Relaxed structures from a DFT study of Te on O's site in ZnO (P63mc)

They can include metastable forms, forms that only their symmetry keeps from distorting, and reference structures, such as a clean host or a free molecule. Many lattices were held, and may come from another functional. Learned potentials proposed many of the starting structures, and made any amorphous part.

A supercell with the defect (69 O, 1 Te and 70 Zn atoms), relaxed in r2SCAN:
140
Lattice="0 11.2078 -5.2115 8.0885 -8.4059 -5.2115 -8.0885 -8.4059 -5.2115" pbc="T T T"
O 0 -9.312 -13.653
O 0 -3.749 -13.716
Zn 0 -1.895 -13.084
Zn 0 -7.459 -12.995
Zn -1.605 -4.665 -13.049
Zn 1.605 -4.665 -13.049
Zn -3.235 -1.896 -13.01
Zn 3.234 -1.897 -13.01
O -1.621 -4.663 -11.066
O 1.621 -4.663 -11.066
O 0 -1.886 -11.102
O -4.849 0.917 -11.06
O 4.848 0.917 -11.059
O -1.622 -10.249 -11.032
O 1.622 -10.249 -11.033
O -3.238 -7.46 -11.033
O 0 -7.473 -11.028
O 3.238 -7.461 -11.033
O -3.249 -1.889 -11.044
O 3.249 -1.889 -11.043
O -1.617 0.929 -11.026
O 1.617 0.929 -11.026
O 0 -12.99 -10.922
Zn -0.001 -14.947 -10.514
Zn -1.613 -0.969 -10.474
Zn 1.612 -0.969 -10.474
Zn -3.251 1.883 -10.461
Zn 3.251 1.883 -10.46
Zn -1.668 -12.107 -10.374
Zn 1.668 -12.107 -10.374
Zn 0 -9.333 -10.398
Zn -1.617 -6.525 -10.434
Zn 1.618 -6.525 -10.433
Zn -3.25 -3.761 -10.422
Zn 3.25 -3.761 -10.422
Zn 0 -3.738 -10.439
Zn -4.849 -0.944 -10.411
Zn 4.849 -0.944 -10.411
Zn -6.467 1.811 -10.371
Zn 6.467 1.81 -10.37
Zn 0 1.871 -10.423
O -1.571 -6.513 -8.46
O 1.57 -6.513 -8.459
O 0 -3.723 -8.465
O -1.615 -0.983 -8.503
O 1.615 -0.983 -8.503
O -3.256 1.91 -8.494
O 3.257 1.91 -8.494
O -1.648 4.703 -8.496
O 1.648 4.703 -8.497
O -1.633 -12.142 -8.407
O 1.633 -12.142 -8.406
O -3.213 -9.354 -8.435
O 3.213 -9.354 -8.435
O 0 -9.342 -8.422
O -4.726 -6.546 -8.447
O 4.724 -6.547 -8.446
O -3.248 -3.744 -8.447
O 3.248 -3.745 -8.447
O -6.409 -3.587 -8.438
O 6.409 -3.587 -8.438
O -4.804 -0.876 -8.443
O 4.804 -0.875 -8.443
O -6.471 1.855 -8.407
O 0 1.872 -8.42
O 6.471 1.855 -8.406
O -4.842 4.654 -8.413
O 4.842 4.655 -8.412
Zn -1.682 0.889 -7.981
Zn 1.682 0.888 -7.982
Zn 0 3.817 -7.967
Zn -4.785 -10.371 -7.818
Zn 4.785 -10.371 -7.817
Zn -1.604 -10.282 -7.793
Zn 1.603 -10.282 -7.792
Zn -3.131 -7.482 -7.831
Zn 0 -7.474 -7.812
Zn 3.13 -7.483 -7.83
Zn -4.881 -4.678 -7.826
Zn 4.881 -4.679 -7.826
Zn -1.615 -4.647 -7.838
Zn 1.615 -4.647 -7.838
Zn -3.232 -1.883 -7.823
Zn -0.001 -1.865 -7.815
Zn 3.231 -1.883 -7.823
Zn -6.427 -1.741 -7.795
Zn 6.427 -1.741 -7.795
Zn -4.828 0.976 -7.79
Zn 4.827 0.976 -7.79
Zn -3.211 3.742 -7.796
Zn 3.211 3.742 -7.796
Zn -1.613 6.551 -7.815
Zn 1.612 6.551 -7.815
Zn -6.107 -7.695 -7.653
Zn 6.105 -7.696 -7.649
O -1.696 0.885 -6.017
O 1.698 0.884 -6.018
O 0 3.839 -6.007
O -3.224 -7.463 -5.861
O 3.224 -7.463 -5.86
O -1.607 -4.646 -5.863
O 1.607 -4.646 -5.863
O 0 -7.472 -5.83
O -4.857 -4.673 -5.843
O 4.857 -4.673 -5.843
O -3.242 -1.868 -5.847
O 3.242 -1.869 -5.847
O 0 -1.842 -5.841
Zn 0.001 1.871 -5.826
O -3.204 3.728 -5.823
O 3.204 3.728 -5.823
O -1.621 6.551 -5.842
O 1.621 6.551 -5.842
O 0 9.341 -5.841
O -6.401 -7.517 -5.724
O 6.4 -7.519 -5.721
Zn -1.622 -6.508 -5.25
Zn 1.622 -6.508 -5.25
Zn -4.809 -6.516 -5.162
Zn 4.808 -6.516 -5.162
Zn -3.231 -3.734 -5.235
Zn 0 -3.709 -5.212
Zn 3.231 -3.734 -5.236
Zn -4.838 -0.919 -5.201
Zn -1.626 -0.909 -5.217
Zn 1.626 -0.91 -5.218
Zn 4.837 -0.919 -5.201
Zn -3.2 1.854 -5.204
Zn 3.2 1.854 -5.206
Zn -1.588 4.675 -5.199
Zn 1.588 4.676 -5.2
Zn 0 7.468 -5.213
O -3.255 -3.794 -3.261
O 3.255 -3.794 -3.261
Te -0.003 1.885 -3.331
O 0 -3.729 -3.238
O -1.697 -1.055 -3.243
O 1.697 -1.055 -3.244
Zn 0 -1.847 -2.614
Zn 0 4.185 -2.428
